Relaxed structures: Fm-3m DyH2(111) on P63/mmc Nb2GaC(0001)

3 cells of DyH2(111) on 4 of Nb2GaC(0001), with [11-2] along [11-20]; the film is strained by −1.2% and −1.2% in the plane and +0.5% along its normal. The learned potential PET-MAD placed the film on the substrate, for up to three pairs of terminations. DFT then relaxed up to 6 Å on each side of the interface, with the rest of the substrate held and the rest of the film rigid, and the same atoms of each slab alone.

The interface (8 C, 12 Dy, 8 Ga, 24 H and 16 Nb atoms), relaxed in r2SCAN+rVV10:
68
Lattice="6.2523 0 0 -3.1261 5.4146 0 0 0 38.4" pbc="T T F"
Ga 0.003 1.801 7.135
Ga 3.129 1.801 7.135
Ga -1.56 4.508 7.135
Ga 1.566 4.508 7.135
Nb 1.561 0.902 9.237
Nb 4.687 0.902 9.237
Nb -0.002 3.61 9.237
Nb 3.124 3.61 9.237
C 3.123 0 10.461
C 6.249 0 10.461
C 1.56 2.707 10.461
C 4.686 2.707 10.461
Nb -0.003 1.805 11.687
Nb 3.124 1.805 11.687
Nb -1.566 4.512 11.687
Nb 1.56 4.512 11.687
Ga 1.563 0.902 13.849
Ga 4.689 0.902 13.849
Ga 0 3.61 13.849
Ga 3.126 3.61 13.849
Nb -0.008 1.812 16.014
Nb 3.127 1.808 16.016
Nb -1.571 4.51 16.014
Nb 1.558 4.516 16.023
C 6.223 0.038 17.253
C 1.605 2.718 17.254
C 4.686 2.71 17.263
C -0.02 5.376 17.256
Nb 1.562 0.905 18.412
Nb 4.572 0.912 18.475
Nb 0.053 3.507 18.476
Nb 3.188 3.712 18.481
H 3.86 0.897 20.342
H 0.414 2.893 20.342
H 3.533 4.319 20.348
Dy -0.432 0.908 21.278
Dy 2.563 2.615 21.28
Dy -0.578 4.583 21.28
H 4.685 2.704 22.038
H 1.562 4.506 22.031
H 1.559 0.898 22.12
H -0.515 0.899 23.52
H 2.599 2.698 23.523
H -0.529 4.515 23.52
Dy 1.561 0.901 24.32
Dy 4.69 2.704 24.274
Dy 1.56 4.513 24.266
H 3.65 0.9 25.057
H 0.518 2.711 25.057
H 3.642 4.504 25.055
H 1.562 0.9 26.516
H 4.689 2.705 26.516
H 1.562 4.51 26.516
Dy 3.645 0.9 27.279
Dy 0.519 2.705 27.279
Dy 3.645 4.51 27.279
H 5.73 0.901 28.072
H 2.604 2.706 28.072
H -0.522 4.511 28.072
H 3.646 0.898 29.557
H 0.519 2.703 29.557
H 3.646 4.508 29.557
Dy 5.732 0.899 30.265
Dy 2.606 2.704 30.265
Dy -0.52 4.508 30.265
H 1.561 0.903 31.212
H 4.687 2.708 31.212
H 1.561 4.513 31.212

The strained slab of Fm-3m DyH2(111) alone (12 Dy and 24 H atoms), relaxed in r2SCAN+rVV10:
36
Lattice="6.2523 0 0 -3.1261 5.4146 0 0 0 24" pbc="T T F"
H 3.646 0.905 6.639
H 0.52 2.71 6.639
H -2.606 4.515 6.639
Dy -0.522 0.905 7.6
Dy 2.604 2.71 7.6
Dy -0.522 4.515 7.6
H 1.562 0.905 8.251
H -1.564 2.709 8.251
H 1.562 4.514 8.251
H 5.728 0.9 9.745
H 2.602 2.705 9.745
H -0.524 4.51 9.745
Dy 1.56 0.899 10.512
Dy 4.686 2.704 10.513
Dy 1.56 4.509 10.512
H 3.645 0.901 11.292
H 0.518 2.706 11.292
H 3.645 4.511 11.292
H 1.562 0.901 12.739
H 4.689 2.706 12.739
H 1.562 4.511 12.739
Dy 3.645 0.901 13.502
Dy 0.519 2.706 13.502
Dy 3.645 4.511 13.502
H 5.73 0.902 14.296
H 2.604 2.707 14.296
H -0.522 4.511 14.296
H 3.645 0.899 15.78
H 0.519 2.704 15.78
H 3.645 4.509 15.78
Dy 5.732 0.899 16.488
Dy 2.606 2.704 16.488
Dy -0.52 4.509 16.488
H 1.561 0.903 17.436
H 4.687 2.708 17.436
H 1.561 4.513 17.436

The interface (8 C, 12 Dy, 8 Ga, 24 H and 16 Nb atoms), relaxed in r2SCAN+rVV10:
68
Lattice="6.2523 0 0 -3.1261 5.4146 0 0 0 38.4" pbc="T T F"
Nb 0.003 1.804 7.279
Nb 3.129 1.804 7.279
Nb -1.56 4.512 7.279
Nb 1.566 4.512 7.279
C -1.56 2.706 8.442
C 1.566 2.706 8.442
C -3.123 5.413 8.442
C 0.003 5.413 8.442
Nb 1.567 0.903 9.653
Nb 4.693 0.903 9.653
Nb 0.004 3.61 9.653
Nb 3.13 3.61 9.653
Ga 0 1.805 11.816
Ga 3.126 1.805 11.816
Ga -1.563 4.512 11.816
Ga 1.563 4.512 11.816
Nb 1.559 0.902 13.982
Nb 4.688 0.918 13.97
Nb -0.019 3.608 13.972
Nb 3.129 3.602 13.972
C -0.006 0.038 15.197
C 1.591 2.692 15.197
C 4.685 2.708 15.232
C -0.034 5.395 15.197
Nb 1.558 4.514 16.322
Nb 3.15 1.746 16.441
Nb 0.036 1.862 16.444
Nb -1.635 4.518 16.452
Ga 5.197 0.634 18.626
Ga 2.672 3.306 18.633
Ga -0.03 4.18 18.637
Ga 1.569 0.912 18.698
H -1.554 2.712 20.695
Dy 3.599 0.925 21.102
Dy 0.544 2.656 21.107
Dy -2.554 4.557 21.107
H 1.571 4.518 21.729
H 1.573 0.908 21.932
H 5.655 1.024 21.952
H 2.757 2.727 21.953
H -0.571 4.388 21.953
H 3.662 0.898 23.347
H 0.531 2.726 23.35
H 3.639 4.517 23.35
Dy -0.513 0.918 24.171
Dy 2.617 2.706 24.17
Dy -0.523 4.521 24.171
H 1.568 0.91 24.891
H -1.557 2.715 24.878
H 1.57 4.518 24.879
H -0.516 0.909 26.358
H 2.61 2.714 26.358
H -0.516 4.519 26.358
Dy 1.567 0.909 27.121
Dy -1.559 2.714 27.121
Dy 1.567 4.519 27.121
H 3.652 0.91 27.914
H 0.526 2.714 27.914
H -2.6 4.519 27.914
H 1.567 0.907 29.399
H -1.559 2.712 29.399
H 1.567 4.517 29.399
Dy 3.654 0.907 30.107
Dy 0.528 2.712 30.107
Dy -2.598 4.517 30.107
H -0.517 0.911 31.055
H 2.609 2.716 31.055
H -0.517 4.521 31.055
